Relaxed structures from a DFT study of interstitial O at the Frank partial of interstitial type in Si (Fd-3m)

They can include metastable forms and reference structures, such as a clean host or a free molecule. Learned potentials proposed many of the starting structures, and made any amorphous part.

The defect in the dipole's cell (OSi624), relaxed in r2SCAN:
625
Lattice="20.0514 -20.3168 -0.0005 20.2121 20.3168 -0.0013 0 0 15.3992" pbc="T T T"
Si 25.357 -12.389 0.02
Si 18.646 -9.76 0.018
Si 14.113 -9.168 0.002
Si 20.894 -9.009 0.038
Si 14.131 -6.775 0.041
Si 27.834 2.909 0.003
Si 25.558 6.788 0.034
Si 18.796 9.021 0.037
Si 25.577 9.181 -0.001
Si 21.044 9.772 0.014
Si 14.337 12.4 0.023
Si 25.372 -10.045 0.057
Si 27.656 -9.514 0.102
Si 27.652 -7.13 0.117
Si 20.92 -6.658 0.076
Si 29.916 -6.548 0.133
Si 23.199 -5.967 0.096
Si 16.366 -5.9 0.065
Si 23.245 -3.591 0.134
Si 16.38 -3.52 0.115
Si 11.798 -2.813 0.119
Si 18.658 -2.738 0.125
Si 27.617 0.453 0.112
Si 21.029 2.751 0.118
Si 23.305 3.535 0.103
Si 16.447 3.605 0.135
Si 23.323 5.915 0.057
Si 16.491 5.981 0.097
Si 9.775 6.565 0.131
Si 18.77 6.67 0.074
Si 12.039 7.145 0.118
Si 12.036 9.527 0.103
Si 14.321 10.057 0.059
Si 29.941 -4.148 0.18
Si 25.53 -2.872 0.151
Si 18.707 -0.366 0.187
Si 25.435 -0.444 0.19
Si 20.982 0.379 0.183
Si 14.161 2.895 0.165
Si 9.756 4.168 0.175
Si 14.172 0.473 0.277
Si 11.913 -0.295 0.424
Si 8.305 -1.339 1.474
O 28.372 0.096 1.516
Si 31.35 1.305 1.52
Si 6.017 -1.136 1.599
Si 33.647 1.137 1.624
Si 35.86 -1.949 1.74
Si 33.751 -1.124 1.661
Si 5.957 1.126 1.657
Si 3.848 1.958 1.742
Si 37.815 1.978 1.74
Si 22.095 18.35 1.734
Si 19.751 -19.146 1.755
Si 17.559 -15.997 1.839
Si 6.387 -4.769 1.84
Si 8.505 -3.636 1.839
Si 31.159 3.616 1.832
Si 33.284 4.765 1.837
Si 22.133 16.009 1.835
Si 19.949 19.159 1.754
Si 24.118 -16.059 1.87
Si 19.754 -15.203 1.856
Si 13.07 -13.222 1.866
Si 26.441 -13.249 1.944
Si 19.753 -12.872 1.898
Si 15.255 -12.24 1.888
Si 21.987 -12.142 1.919
Si 15.268 -9.88 1.924
Si 10.807 -9.579 1.89
Si 17.497 -9.021 1.945
Si 10.854 -7.199 1.886
Si 33.333 -4.733 1.908
Si 35.628 -4.247 1.874
Si 6.361 4.742 1.898
Si 28.839 7.204 1.883
Si 22.192 9.032 1.941
Si 28.885 9.585 1.888
Si 24.42 9.89 1.92
Si 17.706 12.154 1.92
Si 24.43 12.247 1.884
Si 19.939 12.885 1.896
Si 26.613 13.222 1.864
Si 13.253 13.259 1.949
Si 19.939 15.216 1.855
Si 28.738 -10.435 2.03
Si 22.01 -9.806 1.96
Si 24.285 -9.177 1.984
Si 31.001 -7.489 2.044
Si 24.309 -6.812 2.018
Si 17.516 -6.658 1.986
Si 26.588 -6.185 2.042
Si 12.975 -6.034 1.969
Si 19.779 -5.882 2.005
Si 12.965 -3.597 2.033
Si 19.813 -3.517 2.045
Si 15.225 -2.737 2.047
Si 24.467 2.753 2.032
Si 19.878 3.53 2.041
Si 26.734 3.589 2.008
Si 19.912 5.894 2.001
Si 26.721 6.034 1.96
Si 13.105 6.209 2.045
Si 22.174 6.671 1.98
Si 15.385 6.828 2.018
Si 8.692 7.502 2.04
Si 15.408 9.191 1.985
Si 17.683 9.819 1.959
Si 10.953 10.448 2.031
Si 26.634 -3.773 2.079
Si 22.102 -2.786 2.062
Si 22.135 -0.409 2.114
Si 17.566 0.422 2.119
Si 17.591 2.798 2.062
Si 10.789 3.159 2.135
Si 13.067 3.802 2.08
Si 28.935 -3.188 2.183
Si 15.301 -0.341 2.174
Si 24.406 0.359 2.156
Si 10.876 0.72 2.423
Si 28.929 -0.822 2.759
Si 8.828 -0.068 3.336
Si 5.04 -1.927 3.546
Si 30.976 0.055 3.455
Si 32.624 -1.605 3.619
Si 2.886 -1.157 3.65
Si 7.155 1.597 3.577
Si 34.651 1.931 3.56
Si 20.762 -18.342 3.684
Si 36.85 -1.145 3.67
Si 2.848 1.156 3.666
Si 36.808 1.169 3.653
Si 18.936 18.355 3.683
Si 20.831 -16 3.777
Si 23.047 -15.261 3.798
Si 16.458 -15.233 3.767
Si 16.426 -12.91 3.808
Si 23.077 -12.947 3.841
Si 18.639 -12.101 3.826
Si 11.952 -10.239 3.816
Si 9.706 -6.544 3.801
Si 5.183 -4.216 3.755
Si 9.727 -4.153 3.786
Si 32.261 -3.879 3.838
Si 7.443 3.883 3.819
Si 29.962 4.152 3.789
Si 34.501 4.222 3.752
Si 29.984 6.546 3.8
Si 32.118 7.712 3.795
Si 25.578 9.177 3.845
Si 27.738 10.246 3.812
Si 21.05 12.112 3.824
Si 27.784 12.61 3.793
Si 23.262 12.922 3.805
Si 16.616 12.958 3.842
Si 23.227 15.243 3.765
Si 16.648 15.271 3.801
Si 18.863 16.013 3.776
Si 25.356 -12.389 3.869
Si 25.371 -10.046 3.907
Si 18.646 -9.76 3.867
Si 27.655 -9.513 3.95
Si 14.113 -9.169 3.852
Si 20.895 -9.009 3.887
Si 14.131 -6.776 3.89
Si 20.92 -6.658 3.926
Si 23.2 -5.969 3.947
Si 16.366 -5.901 3.915
Si 23.325 5.912 3.906
Si 16.491 5.981 3.946
Si 18.77 6.67 3.923
Si 25.561 6.784 3.879
Si 18.795 9.021 3.886
Si 21.043 9.772 3.863
Si 14.321 10.056 3.908
Si 14.337 12.399 3.874
Si 27.654 -7.13 3.966
Si 29.926 -6.574 3.999
Si 23.244 -3.593 3.985
Si 16.38 -3.52 3.964
Si 25.532 -2.885 4.016
Si 11.797 -2.814 3.968
Si 18.658 -2.739 3.973
Si 18.709 -0.366 4.033
Si 20.985 0.378 4.029
Si 21.033 2.75 3.967
Si 27.9 2.8 3.965
Si 14.161 2.895 4.013
Si 23.312 3.532 3.953
Si 16.447 3.605 3.984
Si 9.755 4.167 4.025
Si 9.774 6.565 3.98
Si 12.038 7.145 3.967
Si 12.036 9.527 3.952
Si 29.954 -4.189 4.064
Si 25.525 -0.467 4.123
Si 14.171 0.473 4.125
Si 11.912 -0.295 4.273
Si 27.776 0.29 4.433
Si 8.303 -1.339 5.323
Si 6.016 -1.135 5.449
Si 31.449 1.357 5.389
Si 5.955 1.126 5.507
Si 33.728 1.144 5.492
Si 19.75 -19.146 5.604
Si 35.89 -1.954 5.614
Si 33.791 -1.118 5.552
Si 3.846 1.957 5.592
Si 37.814 1.979 5.59
Si 22.093 18.352 5.584
Si 19.946 19.16 5.605
Si 24.117 -16.06 5.72
Si 17.557 -15.996 5.687
Si 19.753 -15.204 5.705
Si 13.081 -13.211 5.717
Si 19.752 -12.872 5.747
Si 15.262 -12.233 5.738
Si 10.806 -9.579 5.739
Si 10.854 -7.199 5.735
Si 6.387 -4.768 5.689
Si 35.637 -4.251 5.728
Si 8.504 -3.636 5.688
Si 31.195 3.652 5.691
Si 6.361 4.742 5.747
Si 33.311 4.78 5.692
Si 28.836 7.207 5.732
Si 28.884 9.587 5.736
Si 24.43 12.247 5.732
Si 19.939 12.885 5.745
Si 26.613 13.222 5.712
Si 19.939 15.216 5.705
Si 22.132 16.011 5.684
Si 26.44 -13.249 5.793
Si 21.987 -12.143 5.769
Si 15.271 -9.876 5.774
Si 22.008 -9.808 5.809
Si 24.284 -9.18 5.834
Si 17.499 -9.019 5.795
Si 17.516 -6.657 5.836
Si 12.975 -6.034 5.818
Si 33.342 -4.738 5.761
Si 19.911 5.894 5.849
Si 26.714 6.045 5.81
Si 22.173 6.67 5.827
Si 22.192 9.032 5.79
Si 15.407 9.191 5.834
Si 17.682 9.82 5.808
Si 24.42 9.889 5.766
Si 17.705 12.155 5.77
Si 13.257 13.254 5.802
Si 28.739 -10.436 5.879
Si 31.007 -7.503 5.904
Si 24.307 -6.816 5.869
Si 26.588 -6.199 5.896
Si 19.778 -5.882 5.854
Si 26.625 -3.791 5.934
Si 12.965 -3.597 5.882
Si 19.81 -3.518 5.894
Si 22.098 -2.786 5.912
Si 15.225 -2.737 5.896
Si 24.464 2.75 5.886
Si 17.59 2.798 5.91
Si 19.878 3.53 5.888
Si 26.725 3.607 5.866
Si 13.066 3.802 5.929
Si 13.104 6.209 5.894
Si 15.384 6.828 5.867
Si 8.692 7.501 5.889
Si 10.956 10.439 5.886
Si 28.906 -3.159 6.012
Si 22.118 -0.41 5.965
Si 15.301 -0.342 6.021
Si 17.566 0.422 5.965
Si 24.383 0.353 6.01
Si 10.788 3.159 5.984
Si 10.875 0.72 6.272
Si 28.832 -0.726 6.362
Si 8.826 -0.068 7.185
Si 30.886 0.078 7.226
Si 5.04 -1.926 7.396
Si 32.555 -1.592 7.448
Si 7.154 1.597 7.427
Si 34.685 1.942 7.432
Si 20.761 -18.342 7.535
Si 2.885 -1.158 7.501
Si 36.871 -1.143 7.537
Si 2.847 1.155 7.516
Si 36.834 1.169 7.517
Si 18.952 18.353 7.543
Si 20.83 -16 7.626
Si 23.047 -15.261 7.647
Si 16.469 -15.227 7.621
Si 9.706 -6.543 7.65
Si 5.183 -4.215 7.604
Si 9.727 -4.152 7.635
Si 29.966 4.164 7.635
Si 34.515 4.231 7.611
Si 29.985 6.555 7.649
Si 32.12 7.716 7.644
Si 27.783 12.612 7.641
Si 23.227 15.245 7.613
Si 18.867 16.011 7.629
Si 16.431 -12.906 7.659
Si 23.077 -12.948 7.691
Si 25.356 -12.39 7.719
Si 18.643 -12.098 7.676
Si 11.953 -10.236 7.665
Si 18.648 -9.758 7.717
Si 14.113 -9.168 7.702
Si 20.896 -9.009 7.737
Si 14.131 -6.775 7.74
Si 32.255 -3.877 7.679
Si 7.443 3.883 7.669
Si 25.555 6.792 7.728
Si 18.794 9.022 7.734
Si 25.575 9.183 7.694
Si 21.042 9.774 7.71
Si 27.737 10.248 7.661
Si 21.049 12.114 7.673
Si 14.34 12.397 7.727
Si 23.261 12.924 7.651
Si 16.619 12.956 7.695
Si 16.651 15.269 7.656
Si 25.371 -10.047 7.757
Si 27.656 -9.517 7.801
Si 27.654 -7.135 7.818
Si 20.92 -6.658 7.776
Si 29.921 -6.561 7.839
Si 23.199 -5.969 7.796
Si 16.365 -5.901 7.764
Si 23.24 -3.592 7.835
Si 16.378 -3.52 7.814
Si 11.797 -2.814 7.817
Si 18.655 -2.739 7.823
Si 21.028 2.751 7.817
Si 27.892 2.828 7.807
Si 23.305 3.534 7.801
Si 16.444 3.605 7.831
Si 23.321 5.915 7.755
Si 16.489 5.981 7.794
Si 9.774 6.564 7.83
Si 18.767 6.671 7.77
Si 12.039 7.141 7.819
Si 12.038 9.522 7.806
Si 14.322 10.055 7.76
Si 29.944 -4.166 7.894
Si 25.527 -2.882 7.864
Si 18.701 -0.366 7.883
Si 20.975 0.379 7.879
Si 14.159 2.895 7.862
Si 9.755 4.167 7.875
Si 25.515 -0.46 7.966
Si 14.169 0.473 7.973
Si 11.91 -0.295 8.121
Si 27.774 0.31 8.161
Si 8.304 -1.338 9.172
Si 31.401 1.35 9.202
Si 6.017 -1.136 9.299
Si 33.688 1.145 9.321
Si 33.746 -1.117 9.379
Si 5.955 1.126 9.357
Si 3.845 1.957 9.442
Si 22.1 18.349 9.439
Si 19.76 -19.147 9.462
Si 17.564 -15.994 9.541
Si 6.387 -4.767 9.538
Si 8.505 -3.635 9.537
Si 35.856 -1.948 9.453
Si 37.827 1.981 9.451
Si 31.189 3.65 9.537
Si 33.308 4.781 9.542
Si 22.135 16.008 9.536
Si 19.956 19.159 9.463
Si 24.116 -16.06 9.57
Si 19.757 -15.202 9.557
Si 13.079 -13.21 9.567
Si 26.44 -13.25 9.643
Si 19.754 -12.871 9.598
Si 15.262 -12.233 9.588
Si 21.988 -12.142 9.619
Si 15.271 -9.876 9.624
Si 10.807 -9.577 9.588
Si 17.499 -9.019 9.645
Si 10.854 -7.197 9.585
Si 33.335 -4.733 9.607
Si 35.63 -4.248 9.576
Si 6.36 4.741 9.597
Si 28.835 7.213 9.581
Si 22.188 9.037 9.637
Si 28.884 9.591 9.585
Si 24.414 9.901 9.61
Si 17.707 12.153 9.622
Si 24.427 12.254 9.579
Si 19.941 12.884 9.597
Si 26.613 13.224 9.561
Si 13.254 13.258 9.65
Si 19.941 15.214 9.557
Si 28.739 -10.438 9.73
Si 22.009 -9.807 9.659
Si 24.284 -9.18 9.684
Si 31.003 -7.496 9.747
Si 24.306 -6.816 9.718
Si 17.515 -6.657 9.685
Si 26.587 -6.198 9.745
Si 12.975 -6.034 9.668
Si 19.777 -5.882 9.704
Si 12.964 -3.597 9.732
Si 19.807 -3.518 9.744
Si 15.223 -2.738 9.746
Si 24.458 2.754 9.733
Si 19.869 3.533 9.734
Si 26.717 3.621 9.71
Si 19.906 5.896 9.697
Si 26.71 6.057 9.656
Si 13.105 6.207 9.746
Si 22.166 6.676 9.673
Si 15.385 6.827 9.718
Si 8.692 7.499 9.74
Si 15.409 9.189 9.686
Si 17.684 9.818 9.659
Si 10.955 10.443 9.733
Si 26.623 -3.789 9.778
Si 28.902 -3.147 9.844
Si 22.094 -2.786 9.76
Si 22.112 -0.409 9.81
Si 17.555 0.422 9.812
Si 17.584 2.799 9.758
Si 10.789 3.158 9.834
Si 13.067 3.801 9.78
Si 15.294 -0.342 9.87
Si 24.376 0.357 9.854
Si 28.822 -0.702 10.123
Si 10.877 0.72 10.122
Si 8.828 -0.068 11.035
Si 30.865 0.082 11.061
Si 5.045 -1.927 11.248
Si 32.538 -1.587 11.294
Si 7.156 1.597 11.276
Si 34.655 1.936 11.268
Si 20.766 -18.342 11.391
Si 2.893 -1.158 11.353
Si 36.849 -1.144 11.376
Si 2.851 1.155 11.37
Si 36.811 1.169 11.36
Si 18.936 18.354 11.387
Si 20.832 -15.999 11.478
Si 23.048 -15.261 11.499
Si 16.467 -15.229 11.47
Si 16.429 -12.908 11.509
Si 23.077 -12.947 11.541
Si 18.642 -12.099 11.526
Si 11.953 -10.234 11.515
Si 9.706 -6.542 11.5
Si 5.185 -4.217 11.456
Si 9.727 -4.151 11.486
Si 32.248 -3.873 11.527
Si 7.444 3.883 11.519
Si 29.964 4.169 11.481
Si 34.511 4.228 11.458
Si 29.985 6.559 11.496
Si 32.121 7.718 11.493
Si 25.569 9.2 11.536
Si 27.737 10.252 11.509
Si 21.051 12.112 11.525
Si 27.783 12.615 11.491
Si 23.264 12.92 11.505
Si 16.616 12.958 11.543
Si 23.229 15.242 11.467
Si 16.648 15.271 11.502
Si 18.864 16.012 11.477
Si 25.356 -12.39 11.569
Si 25.371 -10.047 11.607
Si 18.646 -9.759 11.567
Si 14.113 -9.167 11.552
Si 20.895 -9.009 11.587
Si 14.131 -6.775 11.59
Si 20.919 -6.658 11.625
Si 23.198 -5.968 11.646
Si 16.365 -5.901 11.614
Si 27.883 2.849 11.643
Si 23.288 3.544 11.64
Si 23.314 5.924 11.599
Si 16.491 5.98 11.646
Si 18.769 6.67 11.623
Si 25.541 6.817 11.562
Si 18.796 9.02 11.586
Si 21.044 9.772 11.563
Si 14.321 10.056 11.609
Si 14.338 12.399 11.574
Si 27.655 -9.517 11.651
Si 27.652 -7.135 11.667
Si 29.917 -6.558 11.683
Si 29.936 -4.162 11.731
Si 23.239 -3.592 11.682
Si 16.377 -3.521 11.664
Si 25.524 -2.88 11.708
Si 11.798 -2.813 11.668
Si 18.654 -2.739 11.672
Si 18.689 -0.366 11.727
Si 20.954 0.381 11.716
Si 21.016 2.754 11.661
Si 14.161 2.895 11.714
Si 16.446 3.605 11.684
Si 9.756 4.167 11.725
Si 9.775 6.564 11.68
Si 12.039 7.144 11.668
Si 12.037 9.526 11.654
Si 25.507 -0.455 11.801
Si 14.172 0.473 11.826
Si 27.767 0.327 11.931
Si 11.913 -0.295 11.973
Si 8.307 -1.339 13.024
Si 31.384 1.342 13.056
Si 6.02 -1.136 13.15
Si 33.735 -1.116 13.225
Si 5.959 1.126 13.208
Si 33.673 1.145 13.17
Si 19.747 -19.146 13.309
Si 35.847 -1.946 13.3
Si 3.851 1.958 13.293
Si 37.81 1.979 13.296
Si 22.097 18.35 13.284
Si 19.951 19.159 13.304
Si 24.119 -16.059 13.42
Si 17.559 -15.996 13.391
Si 19.753 -15.203 13.407
Si 13.078 -13.212 13.415
Si 19.751 -12.872 13.448
Si 15.261 -12.234 13.437
Si 10.806 -9.575 13.438
Si 10.854 -7.197 13.435
Si 6.388 -4.769 13.39
Si 35.628 -4.246 13.423
Si 8.505 -3.636 13.389
Si 31.188 3.646 13.381
Si 6.362 4.742 13.448
Si 33.306 4.779 13.389
Si 28.835 7.218 13.427
Si 28.883 9.594 13.434
Si 24.43 12.247 13.435
Si 19.94 12.884 13.446
Si 26.614 13.222 13.414
Si 19.939 15.215 13.406
Si 22.133 16.008 13.386
Si 26.441 -13.249 13.493
Si 21.986 -12.143 13.469
Si 15.27 -9.877 13.474
Si 22.007 -9.808 13.509
Si 24.282 -9.181 13.533
Si 17.498 -9.02 13.495
Si 17.515 -6.658 13.535
Si 12.975 -6.034 13.519
Si 33.334 -4.733 13.452
Si 26.674 3.682 13.51
Si 26.693 6.093 13.483
Si 22.171 6.672 13.529
Si 22.191 9.034 13.491
Si 15.408 9.191 13.535
Si 17.683 9.819 13.509
Si 24.42 9.89 13.469
Si 17.706 12.154 13.47
Si 13.252 13.259 13.498
Si 28.738 -10.435 13.58
Si 31 -7.489 13.594
Si 24.304 -6.817 13.567
Si 26.583 -6.199 13.593
Si 19.777 -5.883 13.554
Si 26.617 -3.793 13.622
Si 12.965 -3.596 13.583
Si 19.808 -3.519 13.594
Si 22.094 -2.786 13.609
Si 15.225 -2.737 13.597
Si 22.082 -0.408 13.641
Si 17.589 2.799 13.612
Si 24.437 2.768 13.565
Si 19.875 3.531 13.589
Si 13.068 3.802 13.63
Si 19.91 5.894 13.55
Si 13.105 6.209 13.596
Si 15.385 6.828 13.569
Si 8.693 7.501 13.59
Si 10.953 10.448 13.582
Si 28.892 -3.148 13.678
Si 15.3 -0.341 13.724
Si 17.565 0.422 13.669
Si 24.325 0.369 13.661
Si 10.79 3.159 13.684
Si 28.808 -0.704 13.882
Si 10.878 0.72 13.973
Si 8.83 -0.068 14.886
Si 30.832 0.063 14.911
Si 5.042 -1.927 15.096
Si 32.527 -1.59 15.14
Si 7.158 1.597 15.127
Si 34.639 1.931 15.124
Si 20.763 -18.342 15.234
Si 2.888 -1.158 15.2
Si 36.856 -1.144 15.218
Si 2.849 1.155 15.216
Si 36.8 1.169 15.211
Si 18.941 18.354 15.232
Si 20.832 -16 15.327
Si 23.048 -15.26 15.348
Si 16.46 -15.232 15.321
Si 5.184 -4.216 15.305
Si 9.728 -4.153 15.337
Si 29.956 4.167 15.317
Si 34.503 4.224 15.309
Si 29.984 6.556 15.343
Si 32.118 7.717 15.341
Si 27.784 12.611 15.343
Si 23.228 15.242 15.316
Si 18.863 16.012 15.326
Si 16.426 -12.91 15.359
Si 23.077 -12.947 15.391
Si 18.639 -12.101 15.377
Si 11.952 -10.236 15.364
Si 9.706 -6.544 15.351
Si 32.254 -3.877 15.376
Si 7.444 3.883 15.369
Si 27.739 10.246 15.363
Si 21.051 12.112 15.374
Si 23.263 12.921 15.355
Si 16.616 12.959 15.392
Si 16.646 15.272 15.351
